Relaxed surfaces of MgPd14Sb (P4/mmm)

Miller indices refer to the conventional cell with roughly a = 5.7 Å, c = 7.8 Å. A slab's termination, or an adsorbate's site, needn't be the most stable one. Unless it was free, the lattice is the bulk crystal's, which may come from another functional.

A (101) slab (2 Mg, 28 Pd and 2 Sb atoms), relaxed in RPBE with the first 16 atoms held:
32
Lattice="5.695 0 0 0 9.78 0 0 0 21.2676" pbc="T T F"
Pd 1.426 0.782 5.911
Pd 4.269 0.782 5.911
Pd 0 3.242 5.946
Pd 2.847 3.229 5.932
Pd 1.424 5.688 5.917
Pd 4.271 5.688 5.917
Pd 0 8.12 5.899
Sb 2.847 8.148 5.987
Pd 0 1.574 8.228
Pd 2.847 1.574 8.228
Pd 1.422 4.022 8.228
Pd 4.273 4.022 8.228
Mg 0 6.464 8.228
Pd 2.847 6.464 8.228
Pd 1.422 8.906 8.227
Pd 4.273 8.906 8.227
Pd 1.428 7.255 10.51
Pd 4.266 7.255 10.51
Pd 0 9.71 10.523
Pd 2.847 9.704 10.508
Pd 1.419 2.375 10.551
Pd 4.276 2.375 10.551
Pd 0 4.821 10.557
Sb 2.847 4.793 10.58
Pd 1.426 0.734 12.824
Pd 4.269 0.734 12.824
Pd 1.429 5.631 12.845
Pd 4.265 5.631 12.845
Pd 0 8.08 12.797
Pd 2.847 8.092 12.839
Mg 0 3.152 12.878
Pd 2.847 3.18 12.866

A (101) slab (2 Mg, 28 Pd and 2 Sb atoms), relaxed in RPBE with the first 16 atoms held:
32
Lattice="5.695 0 0 0 9.78 0 0 0 21.2676" pbc="T T F"
Pd 1.425 0.729 5.926
Pd 4.27 0.729 5.926
Mg 0 3.141 5.897
Pd 2.847 3.174 5.92
Pd 1.429 5.613 5.924
Pd 4.266 5.613 5.924
Pd 0 8.071 5.938
Pd 2.847 8.08 5.898
Pd 1.422 2.362 8.222
Pd 4.273 2.362 8.222
Pd 0 4.806 8.225
Sb 2.847 4.806 8.225
Pd 1.422 7.25 8.228
Pd 4.273 7.25 8.228
Pd 0 9.696 8.225
Pd 2.847 9.696 8.225
Pd 0 1.561 10.517
Pd 2.847 1.569 10.537
Pd 1.422 4.017 10.515
Pd 4.272 4.017 10.515
Pd 2.847 6.452 10.547
Pd 1.42 8.899 10.534
Pd 4.274 8.899 10.534
Mg 0 6.459 10.574
Pd 1.425 0.775 12.844
Pd 4.27 0.775 12.844
Pd 0 3.233 12.795
Pd 2.847 3.223 12.816
Sb 2.847 8.14 12.776
Pd 1.425 5.674 12.852
Pd 4.27 5.674 12.852
Pd 0 8.113 12.87

A (101) slab with H added as an adsorbate (1 H, 4 Mg, 56 Pd and 4 Sb atoms), relaxed in RPBE with the first 32 atoms held:
65
Lattice="5.695 9.78 0 -5.695 9.78 0 0 0 21.2676" pbc="T T F"
Mg 0 3.141 5.897
Pd -1.429 5.613 5.924
Pd 1.429 5.613 5.924
Pd -2.847 8.08 5.898
Pd 0 8.071 5.938
Pd 2.847 8.08 5.898
Pd -4.27 10.509 5.926
Pd -1.425 10.509 5.926
Pd 1.425 10.509 5.926
Pd 4.27 10.509 5.926
Mg 0 12.921 5.897
Pd -2.847 12.955 5.92
Pd 2.847 12.955 5.92
Pd -1.429 15.393 5.924
Pd 1.429 15.393 5.924
Pd 0 17.851 5.938
Pd 0 4.806 8.225
Pd -1.422 7.25 8.228
Pd 1.422 7.25 8.228
Pd -2.847 9.696 8.225
Pd 0 9.696 8.225
Pd 2.847 9.696 8.225
Pd -4.273 12.142 8.222
Pd -1.422 12.142 8.222
Pd 1.422 12.142 8.222
Pd 4.273 12.142 8.222
Sb -2.847 14.586 8.225
Pd 0 14.586 8.225
Sb 2.847 14.586 8.225
Pd -1.422 17.03 8.228
Pd 1.422 17.03 8.228
Pd 0 19.476 8.225
Pd 0.005 1.559 10.525
Pd -1.422 4.013 10.527
Pd 1.42 4.013 10.523
Pd -2.849 6.449 10.544
Pd 2.848 6.453 10.545
Pd -4.273 8.897 10.532
Pd -1.424 8.898 10.535
Pd 1.422 8.899 10.533
Pd 4.271 8.907 10.537
Pd -2.846 11.349 10.538
Pd -0.001 11.339 10.515
Pd 2.848 11.349 10.547
Pd -1.426 13.794 10.519
Pd 1.423 13.793 10.517
Mg -0.001 6.458 10.57
Mg -0.002 16.238 10.57
Pd 0.016 3.242 12.83
Sb -2.849 8.136 12.779
Sb 2.843 8.134 12.779
Pd -4.249 10.541 12.849
Pd 1.407 10.543 12.846
Pd -1.419 10.557 12.843
Pd -2.849 13.002 12.824
Pd 0.003 13.015 12.793
Pd -1.428 5.693 12.856
Pd 1.424 5.678 12.852
Pd -0.003 8.111 12.87
Pd 4.278 10.537 12.873
Pd 2.826 13.016 12.855
Pd -1.426 15.451 12.853
Pd 1.417 15.454 12.851
Pd -0.001 17.886 12.864
H -1.418 2.449 13.602

A (101) slab with H added as an adsorbate (1 H, 4 Mg, 56 Pd and 4 Sb atoms), relaxed in RPBE with the first 32 atoms held:
65
Lattice="5.695 9.78 0 -5.695 9.78 0 0 0 21.2676" pbc="T T F"
Pd 0 3.242 5.946
Pd -1.424 5.688 5.917
Pd 1.424 5.688 5.917
Pd 0 8.12 5.899
Pd -4.269 10.562 5.911
Pd -1.426 10.562 5.911
Pd 1.426 10.562 5.911
Pd 4.269 10.562 5.911
Pd -2.847 13.009 5.932
Pd 0 13.022 5.946
Pd 2.847 13.009 5.932
Pd -1.424 15.469 5.917
Pd 1.424 15.469 5.917
Pd 0 17.9 5.899
Sb -2.847 8.148 5.987
Sb 2.847 8.148 5.987
Pd 0 1.574 8.228
Pd -1.422 4.022 8.228
Pd 1.422 4.022 8.228
Pd -2.847 6.464 8.228
Mg 0 6.464 8.228
Pd 2.847 6.464 8.228
Pd -4.273 8.906 8.227
Pd -1.422 8.906 8.227
Pd 1.422 8.906 8.227
Pd 4.273 8.906 8.227
Pd -2.847 11.354 8.228
Pd 0 11.354 8.228
Pd 2.847 11.354 8.228
Pd -1.422 13.802 8.228
Pd 1.422 13.802 8.228
Mg 0 16.244 8.228
Pd -1.427 7.251 10.514
Pd 1.424 7.26 10.511
Pd -2.848 9.699 10.521
Pd -0.005 9.713 10.529
Pd 2.847 9.704 10.512
Pd -1.424 17.04 10.511
Pd 1.426 17.031 10.514
Pd 0.005 19.493 10.529
Pd 0 4.816 10.557
Pd -4.269 12.158 10.563
Pd -1.427 12.158 10.563
Pd 1.417 12.154 10.554
Pd 4.278 12.154 10.554
Sb -2.848 14.582 10.578
Pd -0.001 14.596 10.557
Sb 2.847 14.572 10.588
Pd 1.429 5.635 12.843
Pd -2.848 8.064 12.844
Pd -0.001 8.072 12.803
Pd 2.847 8.085 12.845
Pd 1.429 10.505 12.83
Pd 4.265 10.505 12.83
Pd -1.43 15.415 12.843
Pd 0 17.852 12.803
Mg -0.003 3.148 12.881
Pd -1.426 5.62 12.853
Pd -4.291 10.499 12.857
Pd -1.405 10.499 12.857
Mg 0.002 12.928 12.881
Pd -2.848 12.99 12.932
Pd 2.847 12.952 12.872
Pd 1.426 15.4 12.852
H -2.848 11.26 13.605

A (101) slab with H added as an adsorbate (1 H, 4 Mg, 56 Pd and 4 Sb atoms), relaxed in RPBE with the first 32 atoms held:
65
Lattice="5.695 9.78 0 -5.695 9.78 0 0 0 21.2676" pbc="T T F"
Pd 0 3.242 5.946
Pd -1.424 5.688 5.917
Pd 1.424 5.688 5.917
Pd 0 8.12 5.899
Pd -4.269 10.562 5.911
Pd -1.426 10.562 5.911
Pd 1.426 10.562 5.911
Pd 4.269 10.562 5.911
Pd -2.847 13.009 5.932
Pd 0 13.022 5.946
Pd 2.847 13.009 5.932
Pd -1.424 15.469 5.917
Pd 1.424 15.469 5.917
Pd 0 17.9 5.899
Sb -2.847 8.148 5.987
Sb 2.847 8.148 5.987
Pd 0 1.574 8.228
Pd -1.422 4.022 8.228
Pd 1.422 4.022 8.228
Pd -2.847 6.464 8.228
Mg 0 6.464 8.228
Pd 2.847 6.464 8.228
Pd -4.273 8.906 8.227
Pd -1.422 8.906 8.227
Pd 1.422 8.906 8.227
Pd 4.273 8.906 8.227
Pd -2.847 11.354 8.228
Pd 0 11.354 8.228
Pd 2.847 11.354 8.228
Pd -1.422 13.802 8.228
Pd 1.422 13.802 8.228
Mg 0 16.244 8.228
Pd 1.43 7.247 10.524
Pd -1.426 7.252 10.513
Pd -2.847 9.7 10.507
Pd 0.001 9.709 10.524
Pd 2.847 9.702 10.513
Pd -1.43 17.027 10.524
Pd 1.426 17.033 10.513
Pd -0.001 19.489 10.524
Pd 0.011 4.822 10.562
Pd -4.269 12.156 10.557
Pd -1.426 12.156 10.557
Pd 1.417 12.159 10.555
Pd 4.278 12.159 10.555
Sb -2.847 14.578 10.606
Pd -0.011 14.602 10.562
Sb 2.847 14.576 10.589
Pd -1.425 5.632 12.848
Pd -2.847 8.091 12.843
Pd 0.006 8.072 12.801
Pd 2.847 8.118 12.844
Pd -4.266 10.508 12.817
Pd -1.429 10.508 12.817
Pd 1.418 10.523 12.831
Pd 4.277 10.523 12.831
Pd 1.425 15.412 12.848
Pd -0.006 17.852 12.801
Mg 0.013 3.162 12.889
Pd 1.436 5.643 12.929
Mg -0.013 12.942 12.889
Pd -2.847 12.959 12.928
Pd 2.847 12.963 12.872
Pd -1.436 15.423 12.929
H -2.847 14.575 13.791

A (101) slab with O added as an adsorbate (4 Mg, 1 O, 56 Pd and 4 Sb atoms), relaxed in RPBE with the first 32 atoms held:
65
Lattice="5.695 9.78 0 -5.695 9.78 0 0 0 21.2676" pbc="T T F"
Pd 0 3.242 5.946
Pd -1.424 5.688 5.917
Pd 1.424 5.688 5.917
Pd 0 8.12 5.899
Pd -4.269 10.562 5.911
Pd -1.426 10.562 5.911
Pd 1.426 10.562 5.911
Pd 4.269 10.562 5.911
Pd -2.847 13.009 5.932
Pd 0 13.022 5.946
Pd 2.847 13.009 5.932
Pd -1.424 15.469 5.917
Pd 1.424 15.469 5.917
Pd 0 17.9 5.899
Sb -2.847 8.148 5.987
Sb 2.847 8.148 5.987
Pd 0 1.574 8.228
Pd -1.422 4.022 8.228
Pd 1.422 4.022 8.228
Pd -2.847 6.464 8.228
Mg 0 6.464 8.228
Pd 2.847 6.464 8.228
Pd -4.273 8.906 8.227
Pd -1.422 8.906 8.227
Pd 1.422 8.906 8.227
Pd 4.273 8.906 8.227
Pd -2.847 11.354 8.228
Pd 0 11.354 8.228
Pd 2.847 11.354 8.228
Pd -1.422 13.802 8.228
Pd 1.422 13.802 8.228
Mg 0 16.244 8.228
Pd -1.429 7.258 10.509
Pd 1.429 7.258 10.509
Pd -2.861 9.712 10.535
Pd 0 9.707 10.523
Pd 2.861 9.712 10.535
Pd -1.416 12.149 10.541
Pd 1.416 12.149 10.541
Pd -1.427 17.039 10.51
Pd 1.427 17.039 10.51
Pd 0 19.486 10.519
Pd 0 4.812 10.561
Pd -4.278 12.152 10.566
Pd 4.278 12.152 10.566
Sb -2.849 14.572 10.575
Pd 0 14.598 10.553
Sb 2.849 14.572 10.575
Pd -1.434 5.649 12.839
Pd 1.434 5.649 12.839
Pd -2.831 8.089 12.837
Pd 0 8.078 12.806
Pd 2.831 8.089 12.837
Pd -1.406 10.516 12.82
Pd 1.406 10.516 12.82
Pd -2.804 12.991 12.85
Pd 2.804 12.991 12.85
Pd -1.424 15.428 12.841
Pd 1.424 15.428 12.841
Pd 0 17.836 12.792
Pd -4.197 10.495 12.871
Pd 4.197 10.495 12.871
Mg 0 12.945 12.875
Mg 0 3.25 12.975
O 0 1.512 13.949

A (101) slab with O added as an adsorbate (4 Mg, 1 O, 56 Pd and 4 Sb atoms), relaxed in RPBE with the first 32 atoms held:
65
Lattice="5.695 9.78 0 -5.695 9.78 0 0 0 21.2676" pbc="T T F"
Pd 0 3.242 5.946
Pd -1.424 5.688 5.917
Pd 1.424 5.688 5.917
Pd 0 8.12 5.899
Pd -4.269 10.562 5.911
Pd -1.426 10.562 5.911
Pd 1.426 10.562 5.911
Pd 4.269 10.562 5.911
Pd -2.847 13.009 5.932
Pd 0 13.022 5.946
Pd 2.847 13.009 5.932
Pd -1.424 15.469 5.917
Pd 1.424 15.469 5.917
Pd 0 17.9 5.899
Sb -2.847 8.148 5.987
Sb 2.847 8.148 5.987
Pd 0 1.574 8.228
Pd -1.422 4.022 8.228
Pd 1.422 4.022 8.228
Pd -2.847 6.464 8.228
Mg 0 6.464 8.228
Pd 2.847 6.464 8.228
Pd -4.273 8.906 8.227
Pd -1.422 8.906 8.227
Pd 1.422 8.906 8.227
Pd 4.273 8.906 8.227
Pd -2.847 11.354 8.228
Pd 0 11.354 8.228
Pd 2.847 11.354 8.228
Pd -1.422 13.802 8.228
Pd 1.422 13.802 8.228
Mg 0 16.244 8.228
Pd -1.436 7.242 10.537
Pd 1.436 7.242 10.537
Pd -2.846 9.705 10.502
Pd 0 9.717 10.507
Pd 2.846 9.705 10.502
Pd -1.418 12.16 10.539
Pd 1.418 12.16 10.539
Pd 0 14.61 10.546
Pd -1.423 17.047 10.503
Pd 1.423 17.047 10.503
Pd 0 19.5 10.519
Pd 0 4.834 10.564
Pd -4.282 12.161 10.556
Pd 4.282 12.161 10.556
Sb -2.857 14.581 10.586
Sb 2.857 14.581 10.586
Pd -2.855 8.11 12.83
Pd 2.855 8.11 12.83
Pd 0 8.161 12.787
Pd -4.257 10.516 12.81
Pd -1.43 10.537 12.81
Pd 1.43 10.537 12.81
Pd 4.257 10.516 12.81
Pd -2.806 12.992 12.842
Pd 2.806 12.992 12.842
Pd -1.429 15.444 12.833
Pd 1.429 15.444 12.833
Pd 0 17.873 12.796
Mg 0 12.958 12.872
Mg 0 3.061 12.976
Pd -1.441 5.709 12.961
Pd 1.441 5.709 12.961
O 0 4.736 14.019
